Relaxed structures: I4/mmm In(101) on P6/mmm AlB2(0001)

7 cells of In(101) on 9 of AlB2(0001), with [12-1] along [11-20]; the film is strained by +2.5% and +1.8% in the plane and −3.6% along its normal. The learned potential PET-MAD placed the film on the substrate, for up to three pairs of terminations. DFT then relaxed up to 6 Å on each side of the interface, with the rest of the substrate held and the rest of the film rigid, and the same atoms of each slab alone.

The interface (Al36B72In35), relaxed in r2SCAN+rVV10:
143
Lattice="8.965 0 0 -4.4825 7.7639 0 0 0 38.4" pbc="T T F"
Al 0.004 0.009 7.154
Al 2.993 0.009 7.154
Al 5.981 0.009 7.154
Al -1.49 2.597 7.154
Al 1.499 2.597 7.154
Al 4.487 2.597 7.154
Al -2.984 5.185 7.154
Al 0.004 5.185 7.154
Al 2.993 5.185 7.154
B 1.501 0.866 8.936
B 4.489 0.866 8.936
B 7.478 0.866 8.936
B 0.005 1.729 8.937
B 2.993 1.729 8.937
B 5.982 1.729 8.937
B 0.007 3.454 8.936
B 2.995 3.454 8.936
B 5.983 3.454 8.936
B -1.489 4.317 8.937
B 1.499 4.317 8.937
B 4.487 4.317 8.937
B -1.488 6.042 8.936
B 1.501 6.042 8.936
B 4.489 6.042 8.936
B -2.983 6.905 8.937
B 0.005 6.905 8.937
B 2.993 6.905 8.937
Al -0.001 0.004 10.525
Al 2.987 0.004 10.525
Al 5.975 0.004 10.525
Al -1.496 2.592 10.525
Al 1.493 2.592 10.525
Al 4.481 2.592 10.525
Al -2.99 5.18 10.525
Al -0.001 5.18 10.525
Al 2.987 5.18 10.525
B 1.494 0.863 12.151
B 4.483 0.863 12.151
B 7.471 0.863 12.151
B 0 1.725 12.151
B 2.988 1.725 12.151
B 5.977 1.725 12.151
B 0 3.451 12.151
B 2.988 3.451 12.151
B 5.977 3.451 12.151
B -1.494 4.313 12.151
B 1.494 4.313 12.151
B 4.482 4.313 12.151
B -1.494 6.039 12.151
B 1.494 6.039 12.151
B 4.482 6.039 12.151
B -2.988 6.901 12.151
B 0 6.901 12.151
B 2.988 6.901 12.151
Al 0 0 13.783
Al 2.988 0 13.783
Al 5.977 0 13.783
Al -1.494 2.588 13.783
Al 1.494 2.588 13.783
Al 4.482 2.588 13.783
Al -2.988 5.176 13.783
Al 0 5.176 13.783
Al 2.988 5.176 13.783
B 1.502 0.859 15.395
B 4.489 0.859 15.389
B 7.476 0.86 15.388
B -0.001 1.725 15.397
B 2.99 1.725 15.388
B 5.977 1.727 15.394
B 0.007 3.446 15.387
B 2.996 3.447 15.384
B 5.984 3.449 15.386
B -1.494 4.312 15.393
B 1.494 4.312 15.386
B 4.483 4.315 15.383
B -1.488 6.037 15.394
B 1.498 6.035 15.387
B 4.489 6.037 15.389
B -2.988 6.902 15.387
B -0.001 6.901 15.386
B 2.986 6.903 15.387
Al -1.486 2.581 17.121
Al 1.498 2.585 17.105
Al 4.49 2.575 17.102
Al -2.975 5.164 17.103
Al 0.012 5.176 17.103
Al 3 5.169 17.068
Al -4.468 7.759 17.115
Al -1.485 7.758 17.118
Al 1.51 7.76 17.111
B 4.49 4.307 18.541
B 4.494 6.024 18.55
B 1.505 0.859 18.569
B 4.498 0.858 18.563
B 7.485 0.854 18.569
B 0.014 1.721 18.573
B 2.996 1.722 18.559
B 5.982 1.717 18.572
B 0.013 3.448 18.558
B 3.002 3.447 18.557
B 5.987 3.44 18.561
B -1.486 4.313 18.561
B 1.509 4.311 18.555
B -1.48 6.027 18.563
B 1.514 6.027 18.557
B -2.977 6.892 18.566
B 0.012 6.893 18.559
B 3.001 6.888 18.564
In 3.18 5.131 20.688
In 7.066 0.677 21.014
In 3.808 1.791 20.961
In 0.557 3.015 20.96
In 6.391 3.998 20.991
In -0.034 6.344 20.988
In -3.172 7.424 21.009
In 1.714 1.574 23.643
In 4.264 3.731 23.593
In 1.113 4.915 23.607
In 3.708 7.008 23.629
In 4.956 0.426 23.683
In -1.431 2.581 23.689
In -2.128 5.925 23.67
In 8.431 0.907 26.375
In 5.229 2.016 26.375
In 2.027 3.125 26.375
In -1.174 4.234 26.375
In 4.589 5.343 26.375
In 1.387 6.452 26.375
In -1.815 7.561 26.375
In 6.5 0.542 28.914
In 3.298 1.651 28.914
In 0.096 2.76 28.914
In 5.86 3.869 28.914
In 2.658 4.978 28.914
In -0.544 6.087 28.914
In -3.746 7.196 28.914
In 4.574 0.187 31.556
In 1.373 1.296 31.556
In 7.136 2.405 31.556
In 3.934 3.514 31.556
In 0.732 4.623 31.556
In -2.469 5.732 31.556
In 3.294 6.841 31.556

The strained slab of I4/mmm In(101) alone (In35), relaxed in r2SCAN+rVV10:
35
Lattice="8.965 0 0 -4.4825 7.7639 0 0 0 24" pbc="T T F"
In 7.307 0.472 6.748
In 4.106 1.582 6.749
In 0.905 2.69 6.748
In 6.668 3.8 6.749
In 3.466 4.909 6.75
In 0.264 6.018 6.749
In -2.938 7.127 6.748
In 5.237 0.277 9.39
In 2.036 1.385 9.39
In -1.166 2.495 9.39
In 4.598 3.604 9.391
In 1.395 4.712 9.39
In -1.806 5.823 9.39
In 3.957 6.933 9.39
In 3.23 0.022 11.996
In 0.029 1.131 11.996
In 5.792 2.241 11.996
In 2.59 3.35 11.996
In -0.612 4.459 11.996
In 5.151 5.568 11.996
In 1.95 6.677 11.996
In 7.062 0.766 14.535
In 3.861 1.876 14.535
In 0.659 2.985 14.535
In 6.422 4.094 14.535
In 3.22 5.203 14.535
In 0.019 6.312 14.535
In -3.183 7.421 14.535
In 5.137 0.412 17.177
In 1.935 1.521 17.177
In -1.267 2.63 17.177
In 4.497 3.739 17.177
In 1.295 4.848 17.177
In -1.907 5.957 17.177
In 3.856 7.066 17.177

The interface (Al36B72In35), relaxed in r2SCAN+rVV10:
143
Lattice="8.965 0 0 -4.4825 7.7639 0 0 0 38.4" pbc="T T F"
B 1.507 0.874 7.137
B 4.496 0.874 7.137
B 7.484 0.874 7.137
B 0.013 1.737 7.136
B 3.001 1.737 7.136
B 5.989 1.737 7.136
B 0.013 3.462 7.137
B 3.002 3.462 7.137
B 5.99 3.462 7.137
B -1.481 4.325 7.136
B 1.507 4.325 7.136
B 4.495 4.325 7.136
B -1.481 6.05 7.137
B 1.507 6.05 7.137
B 4.496 6.05 7.137
B -2.975 6.913 7.136
B 0.013 6.913 7.136
B 3.001 6.913 7.136
Al 0.012 0.01 8.642
Al 3 0.01 8.642
Al 5.988 0.01 8.642
Al -1.482 2.598 8.642
Al 1.506 2.598 8.642
Al 4.494 2.598 8.642
Al -2.977 5.186 8.642
Al 0.012 5.186 8.642
Al 3 5.186 8.642
B 1.503 0.863 10.386
B 4.491 0.863 10.386
B 7.479 0.863 10.386
B 0.008 1.726 10.386
B 2.997 1.726 10.386
B 5.985 1.726 10.386
B 0.009 3.451 10.386
B 2.997 3.451 10.386
B 5.985 3.451 10.386
B -1.486 4.314 10.386
B 1.502 4.314 10.386
B 4.491 4.314 10.386
B -1.485 6.039 10.386
B 1.503 6.039 10.386
B 4.491 6.039 10.386
B -2.98 6.902 10.386
B 0.008 6.902 10.386
B 2.997 6.902 10.386
Al 0 0 11.986
Al 2.988 0 11.986
Al 5.977 0 11.986
Al -1.494 2.588 11.986
Al 1.494 2.588 11.986
Al 4.482 2.588 11.986
Al -2.988 5.176 11.986
Al 0 5.176 11.986
Al 2.988 5.176 11.986
B 1.494 0.863 13.618
B 4.483 0.863 13.618
B 7.471 0.863 13.618
B 0 1.725 13.618
B 2.988 1.725 13.618
B 5.977 1.725 13.618
B 0 3.451 13.618
B 2.988 3.451 13.618
B 5.977 3.451 13.618
B -1.494 4.313 13.618
B 1.494 4.313 13.618
B 4.482 4.313 13.618
B -1.494 6.039 13.618
B 1.494 6.039 13.618
B 4.482 6.039 13.618
B -2.988 6.901 13.618
B 0 6.901 13.618
B 2.988 6.901 13.618
Al -1.492 2.586 15.254
Al 1.494 2.586 15.256
Al 4.482 2.589 15.256
Al -2.988 5.176 15.26
Al 0.001 5.172 15.254
Al 2.989 5.175 15.256
Al -1.496 7.762 15.258
Al 1.494 7.763 15.256
Al 4.483 7.761 15.255
B 1.498 0.858 16.857
B 4.486 0.859 16.887
B 7.471 0.858 16.885
B 0.001 1.723 16.883
B 2.986 1.724 16.89
B 5.974 1.723 16.854
B 0.005 3.443 16.856
B 2.991 3.448 16.854
B 5.98 3.445 16.883
B -1.496 4.309 16.884
B 1.492 4.309 16.888
B 4.477 4.311 16.886
B -1.489 6.033 16.881
B 1.496 6.038 16.887
B 4.484 6.035 16.886
B -2.991 6.901 16.882
B -0.001 6.9 16.857
B 2.985 6.9 16.858
Al 0.004 5.173 18.545
Al 2.998 0.006 18.559
Al 1.498 2.579 18.583
Al 4.473 2.571 18.553
Al 7.462 2.562 18.551
Al -2.982 5.167 18.564
Al 2.979 5.166 18.562
Al 1.488 7.76 18.593
Al 4.475 7.759 18.551
In 1.467 0.66 21.019
In 5.968 1.89 21.039
In -0.116 3.468 21.008
In 3.181 3.565 21.04
In -0.145 6.732 21.045
In 3.096 6.84 21.043
In -2.968 5.184 21.441
In 1.514 2.71 23.697
In 7.897 0.479 23.834
In 4.683 1.636 23.886
In -1.637 3.71 23.913
In 3.96 4.952 23.914
In 0.84 6.001 23.889
In -2.32 7.266 23.901
In 5.942 0.139 26.537
In 2.741 1.248 26.537
In -0.461 2.357 26.537
In 5.302 3.466 26.537
In 2.1 4.575 26.537
In -1.102 5.684 26.537
In 4.662 6.794 26.537
In 0.81 0.883 29.076
In 6.573 1.992 29.076
In 3.371 3.101 29.076
In 0.169 4.21 29.076
In -3.033 5.32 29.076
In 2.731 6.429 29.076
In -0.471 7.538 29.076
In 7.849 0.528 31.718
In 4.647 1.637 31.718
In 1.446 2.746 31.718
In -1.756 3.856 31.718
In 4.007 4.965 31.718
In 0.805 6.074 31.718
In -2.397 7.183 31.718
